Relaxed structures from a DFT study of S on As's site at the Ga core of the Lomer edge dislocation in GaAs (F-43m)

They can include metastable forms and reference structures, such as a clean host or a free molecule. Learned potentials proposed many of the starting structures, and made any amorphous part.

The defect in the dipole's cell (As279Ga280S, charge +1), relaxed in r2SCAN:
560
Lattice="19.9079 -20.1493 -2.0116 19.9108 20.1493 1.9971 0 0 16.0337" pbc="T T T"
Ga 19.97 -18.004 -0.031
As 22.074 -16.582 0.015
As 18.087 -16.517 -0.004
Ga 24.436 -12.276 -0.011
Ga 20.444 -12.247 -0.009
Ga 16.546 -12.141 -0.006
Ga 12.63 -11.974 -0.005
As 26.514 -10.88 -0.011
As 18.534 -10.755 -0.007
As 22.455 -10.81 -0.009
As 10.614 -10.669 -0.003
As 14.639 -10.678 -0.005
Ga 8.624 -6.657 0.005
Ga 12.597 -6.672 -0.004
Ga 16.498 -6.565 -0.006
Ga 20.368 -6.476 -0.008
Ga 24.376 -6.468 -0.01
Ga 28.463 -6.379 -0.012
Ga 32.571 -6.384 -0.014
As 10.614 -5.357 -0.003
As 6.717 -5.197 0.012
As 14.504 -5.224 -0.004
As 18.356 -5.038 -0.007
As 22.318 -5.027 -0.009
As 26.355 -4.975 -0.011
As 34.683 -4.984 -0.016
As 30.519 -4.857 -0.013
Ga 9.407 -1.234 -0.007
Ga 11.841 -1.239 -0.004
Ga 5.571 -0.811 -0.009
Ga 15.685 -0.825 -0.007
Ga 1.541 -0.718 -0.013
Ga 19.695 -0.744 -0.008
Ga 23.729 -0.699 -0.009
Ga 37.309 -0.706 -0.017
Ga 27.819 -0.62 -0.011
Ga 33.224 -0.622 -0.013
As 19.512 -19.371 1.997
Ga 18.297 -15.093 1.997
Ga 22.266 -15.123 1.996
As 20.331 -13.669 1.996
As 24.355 -13.729 1.995
As 16.48 -13.521 1.998
Ga 18.532 -9.361 1.997
Ga 22.455 -9.364 1.995
Ga 26.499 -9.39 1.994
Ga 30.521 -9.402 1.992
Ga 10.613 -9.325 2
Ga 14.627 -9.332 1.999
As 8.602 -8.009 2.002
As 12.624 -8.014 2
As 16.579 -7.934 1.998
As 20.471 -7.9 1.996
As 24.463 -7.928 1.994
As 28.51 -7.875 1.993
Ga 10.611 -4.027 2.001
Ga 14.387 -3.864 2
Ga 6.826 -3.826 2.019
Ga 18.162 -3.626 1.997
Ga 22.13 -3.596 1.995
Ga 26.217 -3.52 1.994
Ga 34.802 -3.534 1.99
Ga 30.51 -3.365 1.992
As 8.789 -2.501 2
As 12.438 -2.514 2.002
As 5.093 -2.158 2.021
As 16.112 -2.215 1.997
As 20.049 -2.149 1.997
As 24.058 -2.118 1.995
As 36.967 -2.132 1.983
As 28.22 -2.023 1.994
As 32.813 -2.026 1.99
Ga 8.227 1.923 1.992
Ga 13.066 1.905 1.998
Ga 17.186 2.096 1.997
Ga 21.196 2.144 1.996
Ga 4.143 2.156 2.014
Ga 25.132 2.206 1.995
Ga 35.928 2.206 1.987
Ga 28.794 2.684 1.993
Ga 32.263 2.681 1.991
As 10.631 3.113 1.999
As 6.297 3.498 2.002
As 15 3.468 1.998
As 19.102 3.583 1.997
As 23.071 3.636 1.996
As 26.772 3.934 1.994
As 34.287 3.933 1.991
As 30.53 4.278 1.993
Ga 8.605 7.729 1.997
Ga 12.633 7.716 1.998
Ga 16.711 7.862 1.997
Ga 20.706 7.897 1.996
Ga 24.6 8.007 1.995
Ga 28.513 8.172 1.994
As 10.62 9.246 1.998
As 14.629 9.26 1.997
As 18.69 9.333 1.996
As 22.612 9.395 1.995
As 26.505 9.472 1.994
Ga 24.651 13.587 1.995
Ga 16.742 13.657 1.989
Ga 20.776 13.668 1.997
As 18.803 15.089 1.971
As 22.791 15.114 1.995
As 21.039 17.909 3.917
Ga 19.971 -18.004 4.024
As 22.074 -16.582 3.976
As 18.087 -16.517 3.997
Ga 24.436 -12.276 4.001
Ga 20.444 -12.247 4.002
Ga 16.546 -12.141 4.002
Ga 12.63 -11.975 4.003
As 26.514 -10.88 3.999
As 18.534 -10.755 4.002
As 22.455 -10.81 3.999
As 10.614 -10.669 4.004
As 14.639 -10.678 4.002
Ga 8.629 -6.666 4.005
Ga 12.597 -6.672 4.003
Ga 16.499 -6.565 4.003
Ga 20.368 -6.476 4
Ga 24.375 -6.468 3.999
Ga 28.462 -6.38 3.998
Ga 32.568 -6.386 3.997
As 10.613 -5.358 4.004
As 6.719 -5.211 4.005
As 14.504 -5.224 4.004
As 18.355 -5.038 4.001
As 22.317 -5.027 4
As 26.354 -4.975 3.998
As 34.679 -4.985 3.996
As 30.517 -4.857 3.997
Ga 9.404 -1.236 4.004
Ga 11.839 -1.237 4.005
Ga 1.08 -1.061 4.008
Ga 15.685 -0.825 4.002
Ga 5.577 -0.741 4.007
Ga 19.695 -0.744 4.001
Ga 23.729 -0.699 4
Ga 37.264 -0.724 3.994
Ga 27.818 -0.62 3.998
Ga 33.211 -0.627 3.996
As 13.488 0.528 4.003
As 7.779 0.556 4.006
As 17.559 0.694 4.001
As 21.589 0.744 4
S 3.839 0.849 4.008
As 25.624 0.817 4
As 35.409 0.824 3.994
As 29.281 1.346 3.998
As 31.766 1.346 3.996
Ga 10.625 4.638 4.004
Ga 6.427 4.943 4.006
Ga 14.836 4.908 4.003
Ga 18.888 5.006 4.001
Ga 22.854 5.052 4
Ga 26.682 5.306 3.998
Ga 34.374 5.307 3.996
Ga 30.529 5.578 3.997
As 8.599 6.23 4.005
As 12.656 6.213 4.003
As 16.798 6.411 4.002
As 20.816 6.475 4.001
As 24.667 6.631 3.999
As 28.518 6.837 3.998
As 32.537 6.839 3.996
Ga 14.633 10.745 4.002
Ga 18.684 10.775 4.001
Ga 22.614 10.786 3.999
Ga 26.517 10.816 3.999
As 16.669 12.207 3.999
As 20.67 12.244 3.998
As 24.564 12.217 3.998
As 12.626 12.27 4.003
Ga 18.94 16.484 3.979
Ga 22.993 16.508 4.011
As 19.547 -19.404 6.012
Ga 22.276 -15.151 5.998
Ga 18.297 -15.097 6.003
As 20.341 -13.686 5.996
As 24.353 -13.735 6.002
As 16.481 -13.522 6.005
Ga 18.531 -9.361 6.006
Ga 22.454 -9.365 6.004
Ga 26.498 -9.391 6.004
Ga 30.521 -9.402 6.003
Ga 10.613 -9.326 6.008
Ga 14.627 -9.332 6.006
As 8.602 -8.009 6.008
As 12.624 -8.014 6.007
As 16.579 -7.934 6.007
As 20.471 -7.9 6.005
As 24.463 -7.928 6.003
As 28.509 -7.876 6.003
Ga 10.611 -4.027 6.008
Ga 14.388 -3.864 6.008
Ga 6.826 -3.826 5.991
Ga 18.162 -3.627 6.005
Ga 22.13 -3.596 6.004
Ga 26.217 -3.52 6.002
Ga 34.802 -3.534 6.002
Ga 30.51 -3.365 6.002
As 8.789 -2.501 6.009
As 12.438 -2.514 6.008
As 5.094 -2.158 5.992
As 16.112 -2.216 6.006
As 20.049 -2.149 6.005
As 24.058 -2.118 6.004
As 36.968 -2.132 6.006
As 28.22 -2.023 6.002
As 32.813 -2.026 6.002
Ga 8.227 1.923 6.02
Ga 13.066 1.906 6.008
Ga 17.186 2.096 6.005
Ga 21.196 2.145 6.005
Ga 4.143 2.157 6.001
Ga 25.132 2.205 6.004
Ga 35.928 2.206 6.001
Ga 28.794 2.684 6.002
Ga 32.263 2.681 6.002
As 10.631 3.113 6.01
As 6.297 3.499 6.01
As 15 3.468 6.007
As 19.102 3.584 6.006
As 23.071 3.636 6.005
As 26.771 3.934 6.003
As 34.287 3.933 6
As 30.53 4.278 6.001
Ga 8.605 7.729 6.012
Ga 12.633 7.716 6.009
Ga 16.711 7.862 6.007
Ga 20.705 7.897 6.005
Ga 24.599 8.006 6.003
Ga 28.513 8.171 6.002
As 10.62 9.246 6.01
As 14.629 9.26 6.008
As 18.689 9.334 6.006
As 22.612 9.395 6.004
As 26.505 9.471 6.003
Ga 24.649 13.58 6.003
Ga 16.739 13.656 6.007
Ga 20.763 13.658 6.005
As 18.799 15.09 6.006
As 22.78 15.1 6.005
Ga 19.952 -17.997 8.016
As 22.048 -16.565 8.007
As 18.073 -16.511 8.009
Ga 20.447 -12.257 8.005
Ga 24.433 -12.28 8.009
Ga 16.547 -12.142 8.009
Ga 12.63 -11.975 8.012
As 26.512 -10.883 8.007
As 18.537 -10.761 8.007
As 22.454 -10.813 8.007
As 10.614 -10.669 8.012
As 14.64 -10.679 8.01
Ga 8.624 -6.657 8.005
Ga 12.598 -6.673 8.011
Ga 16.499 -6.566 8.012
Ga 20.368 -6.477 8.009
Ga 24.375 -6.468 8.008
Ga 28.463 -6.379 8.007
Ga 32.571 -6.383 8.007
As 10.614 -5.358 8.012
As 6.717 -5.197 7.999
As 14.505 -5.225 8.012
As 18.356 -5.039 8.01
As 22.317 -5.028 8.008
As 26.354 -4.975 8.007
As 34.684 -4.983 8.008
As 30.519 -4.857 8.007
Ga 9.407 -1.234 8.015
Ga 11.841 -1.239 8.013
Ga 5.571 -0.811 8.022
Ga 15.685 -0.825 8.011
Ga 1.541 -0.718 8.028
Ga 19.695 -0.744 8.009
Ga 23.729 -0.699 8.008
Ga 37.309 -0.705 8.007
Ga 27.819 -0.62 8.007
Ga 33.224 -0.622 8.005
As 7.763 0.539 8.015
As 13.488 0.527 8.012
As 3.697 0.706 7.977
As 17.559 0.694 8.009
As 21.589 0.744 8.009
As 25.624 0.817 8.008
As 35.427 0.819 8.003
As 29.282 1.344 8.006
As 31.769 1.345 8.006
Ga 10.623 4.637 8.018
Ga 6.417 4.93 8.028
Ga 14.835 4.908 8.012
Ga 18.888 5.006 8.01
Ga 22.854 5.052 8.009
Ga 26.682 5.306 8.007
Ga 34.374 5.307 8.004
Ga 30.528 5.579 8.006
As 8.592 6.223 8.016
As 12.655 6.212 8.013
As 16.798 6.411 8.011
As 20.816 6.476 8.01
As 24.667 6.631 8.008
As 28.518 6.838 8.006
As 32.537 6.839 8.004
Ga 14.633 10.746 8.013
Ga 18.684 10.775 8.012
Ga 22.614 10.786 8.008
Ga 26.517 10.816 8.007
As 16.669 12.207 8.015
As 20.67 12.244 8.012
As 24.564 12.217 8.009
As 12.626 12.27 8.014
Ga 18.94 16.484 8.033
Ga 22.993 16.508 7.999
As 21.039 17.91 8.093
As 19.558 -19.406 10.014
Ga 18.291 -15.093 10.014
Ga 22.263 -15.138 10.013
As 20.331 -13.676 10.013
As 24.349 -13.736 10.012
As 16.476 -13.518 10.015
Ga 18.535 -9.368 10.014
Ga 22.454 -9.367 10.012
Ga 26.498 -9.392 10.011
Ga 30.522 -9.402 10.01
Ga 10.611 -9.322 10.014
Ga 14.628 -9.333 10.015
As 8.602 -8.003 10.011
As 12.625 -8.015 10.015
As 16.582 -7.938 10.015
As 20.471 -7.902 10.013
As 24.463 -7.93 10.011
As 28.509 -7.876 10.011
Ga 10.618 -4.028 10.017
Ga 6.849 -3.857 10.016
Ga 14.391 -3.865 10.016
Ga 18.164 -3.627 10.014
Ga 22.131 -3.596 10.012
Ga 26.219 -3.52 10.011
Ga 34.821 -3.524 10.009
Ga 30.517 -3.362 10.01
As 8.795 -2.507 10.017
As 12.444 -2.513 10.017
As 5.126 -2.203 10.02
As 16.114 -2.215 10.015
As 20.051 -2.149 10.013
As 24.059 -2.118 10.012
As 36.988 -2.12 10.01
As 28.222 -2.023 10.011
As 32.824 -2.024 10.009
Ga 8.198 1.919 10.021
Ga 13.059 1.907 10.016
Ga 4.063 2.11 10.009
Ga 17.185 2.096 10.014
Ga 21.195 2.145 10.013
Ga 25.131 2.206 10.013
Ga 35.922 2.208 10.008
Ga 28.793 2.683 10.01
Ga 32.259 2.682 10.01
As 10.621 3.108 10.018
As 6.25 3.472 10.018
As 14.997 3.467 10.016
As 19.101 3.583 10.014
As 23.071 3.637 10.013
As 26.771 3.933 10.011
As 34.282 3.934 10.009
As 30.527 4.279 10.01
Ga 8.603 7.724 10.021
Ga 12.633 7.716 10.018
Ga 16.711 7.862 10.016
Ga 20.705 7.897 10.014
Ga 24.6 8.007 10.012
Ga 28.513 8.172 10.01
As 10.618 9.244 10.019
As 14.629 9.26 10.018
As 18.69 9.333 10.016
As 22.612 9.395 10.013
As 26.505 9.472 10.012
Ga 24.651 13.587 10.012
Ga 16.742 13.658 10.025
Ga 20.776 13.668 10.014
As 18.804 15.089 10.041
As 22.792 15.114 10.015
Ga 19.952 -17.997 12.011
As 22.048 -16.565 12.018
As 18.073 -16.511 12.018
Ga 20.446 -12.257 12.022
Ga 24.433 -12.28 12.015
Ga 16.546 -12.142 12.02
Ga 12.627 -11.971 12.02
As 26.512 -10.883 12.015
As 18.537 -10.761 12.021
As 22.454 -10.813 12.017
As 10.612 -10.662 12.021
As 14.639 -10.678 12.02
Ga 8.633 -6.67 12.022
Ga 12.6 -6.673 12.02
Ga 16.501 -6.567 12.018
Ga 20.369 -6.477 12.017
Ga 24.377 -6.468 12.015
Ga 28.465 -6.378 12.014
Ga 32.577 -6.381 12.013
As 10.617 -5.36 12.021
As 6.728 -5.216 12.022
As 14.507 -5.226 12.02
As 18.357 -5.039 12.017
As 22.318 -5.028 12.016
As 26.356 -4.975 12.014
As 34.691 -4.978 12.013
As 30.522 -4.856 12.014
Ga 9.407 -1.234 12.021
Ga 11.84 -1.239 12.021
Ga 5.567 -0.81 12.024
Ga 15.685 -0.824 12.019
Ga 1.55 -0.735 12.024
Ga 19.695 -0.744 12.018
Ga 23.729 -0.699 12.016
Ga 37.321 -0.696 12.011
Ga 27.819 -0.62 12.015
Ga 33.229 -0.621 12.013
As 7.76 0.536 12.023
As 13.487 0.528 12.02
As 3.687 0.702 12.025
As 17.559 0.694 12.018
As 21.589 0.744 12.017
As 25.624 0.817 12.017
As 35.429 0.819 12.011
As 29.282 1.344 12.014
As 31.769 1.345 12.013
Ga 10.619 4.635 12.021
Ga 6.406 4.916 12.023
Ga 14.834 4.908 12.02
Ga 18.888 5.006 12.018
Ga 22.854 5.052 12.017
Ga 26.682 5.307 12.015
Ga 34.371 5.309 12.013
Ga 30.527 5.579 12.014
As 8.584 6.215 12.022
As 12.652 6.21 12.021
As 16.797 6.41 12.02
As 20.816 6.475 12.018
As 24.667 6.631 12.016
As 28.517 6.839 12.015
As 32.535 6.842 12.014
Ga 14.635 10.747 12.023
Ga 18.69 10.779 12.02
Ga 22.616 10.789 12.017
Ga 26.519 10.819 12.015
As 16.672 12.208 12.028
As 20.675 12.249 12.019
As 24.567 12.22 12.016
As 12.627 12.271 12.022
Ga 22.991 16.529 12.018
Ga 19.009 16.555 12.021
As 21.102 18.005 12.017
As 19.547 -19.404 14.015
Ga 22.275 -15.151 14.027
Ga 18.296 -15.097 14.023
As 20.34 -13.685 14.03
As 24.353 -13.735 14.021
As 16.48 -13.521 14.025
Ga 18.531 -9.361 14.022
Ga 22.455 -9.365 14.02
Ga 26.499 -9.391 14.017
Ga 30.522 -9.402 14.016
Ga 10.611 -9.322 14.029
Ga 14.627 -9.331 14.024
As 8.601 -8.002 14.033
As 12.624 -8.014 14.025
As 16.579 -7.934 14.023
As 20.471 -7.9 14.021
As 24.463 -7.928 14.019
As 28.51 -7.875 14.018
Ga 10.618 -4.028 14.025
Ga 6.849 -3.857 14.027
Ga 14.391 -3.865 14.024
Ga 18.164 -3.627 14.021
Ga 22.131 -3.596 14.02
Ga 26.219 -3.52 14.019
Ga 34.821 -3.524 14.016
Ga 30.517 -3.362 14.018
As 8.795 -2.507 14.024
As 12.444 -2.514 14.025
As 5.126 -2.203 14.027
As 16.114 -2.216 14.022
As 20.051 -2.149 14.022
As 24.059 -2.118 14.02
As 36.988 -2.121 14.013
As 28.222 -2.023 14.019
As 32.824 -2.024 14.016
Ga 8.198 1.919 14.025
Ga 13.059 1.907 14.023
Ga 4.063 2.11 14.04
Ga 17.185 2.096 14.022
Ga 21.195 2.144 14.021
Ga 25.131 2.206 14.021
Ga 35.922 2.208 14.014
Ga 28.793 2.683 14.019
Ga 32.259 2.682 14.017
As 10.621 3.108 14.024
As 6.25 3.471 14.028
As 14.997 3.466 14.024
As 19.101 3.583 14.022
As 23.071 3.636 14.021
As 26.771 3.933 14.019
As 34.282 3.934 14.017
As 30.527 4.279 14.018
Ga 8.602 7.724 14.023
Ga 12.632 7.714 14.024
Ga 16.712 7.863 14.023
Ga 20.707 7.898 14.022
Ga 24.601 8.008 14.02
Ga 28.513 8.174 14.019
As 10.618 9.243 14.024
As 14.628 9.257 14.024
As 18.692 9.334 14.023
As 22.614 9.396 14.021
As 26.506 9.474 14.02
Ga 24.649 13.588 14.02
Ga 16.761 13.678 14.024
Ga 20.778 13.674 14.022
As 18.826 15.122 14.023
As 22.79 15.116 14.021
As 7.763 0.539 16.03
As 13.488 0.527 16.027
As 17.559 0.694 16.026
As 21.589 0.744 16.025
As 25.624 0.817 16.025
As 35.427 0.818 16.019
As 29.282 1.344 16.023
As 31.769 1.345 16.021
Ga 10.623 4.637 16.025
Ga 6.417 4.929 16.018
Ga 14.836 4.908 16.027
Ga 18.888 5.006 16.026
Ga 22.855 5.052 16.025
Ga 26.682 5.307 16.023
Ga 34.373 5.309 16.021
Ga 30.528 5.579 16.022
As 8.592 6.222 16.028
As 12.655 6.211 16.028
As 16.798 6.41 16.027
As 20.817 6.475 16.026
As 24.668 6.631 16.024
As 28.519 6.839 16.023
As 32.536 6.841 16.021
Ga 14.635 10.747 16.025
Ga 18.69 10.779 16.027
Ga 22.616 10.789 16.025
Ga 26.518 10.819 16.024
As 16.672 12.208 16.02
As 20.675 12.249 16.025
As 24.567 12.22 16.024
As 12.628 12.271 16.027
Ga 22.991 16.529 16.025
Ga 19.009 16.555 16.024
As 21.102 18.005 16.026
As 3.696 0.706 16.073
